Relaxed surfaces of W3S12Se2 (P1)

Miller indices refer to the conventional cell with roughly a = 5.5 Å, b = 5.5 Å, c = 15.1 Å, alpha = 90.0°, beta = 90.0°, gamma = 120.0°. A slab's termination, or an adsorbate's site, needn't be the most stable one. Unless it was free, the lattice is the bulk crystal's, which may come from another functional.

A (001) slab (12 S, 2 Se and 3 W atoms), relaxed in r2SCAN+D4 with the first 4 atoms held:
17
Lattice="5.4427 0 0 2.7307 4.8074 0 0 0 27.0263" pbc="T T F"
Se 4.479 3.591 13.672
S 3.281 0.396 13.782
S 4.484 0.333 15.421
S 3.134 3.601 15.412
S 5.72 0.49 7.367
S 3.003 2.094 7.368
S 5.726 3.697 7.369
W 3.902 0.492 8.93
W 6.625 2.09 8.927
W 3.904 3.697 8.931
S 5.72 0.493 10.495
S 3 2.094 10.493
S 5.729 3.693 10.484
S 1.825 1.162 17.946
S 5.911 2.702 17.957
S 3.035 1.104 19.587
Se 4.553 2.715 19.689

A (001) slab (12 S, 2 Se and 3 W atoms), relaxed in r2SCAN+D4 with the first 4 atoms held:
17
Lattice="5.4427 0 0 2.7307 4.8074 0 0 0 27.0758" pbc="T T F"
S 6.088 2.156 11.643
S 4.729 3.696 11.625
S 1.844 2.122 13.288
Se 3.373 3.738 13.355
Se 3.321 4.574 7.363
S 2.108 1.377 7.462
S 3.318 1.322 9.103
S 7.405 4.589 9.096
S 5.715 0.502 16.584
S 2.999 2.099 16.591
S 5.724 3.707 16.581
W 3.896 0.498 18.149
W 6.62 2.104 18.146
W 3.904 3.705 18.145
S 5.718 0.5 19.708
S 2.998 2.104 19.708
S 5.722 3.704 19.709
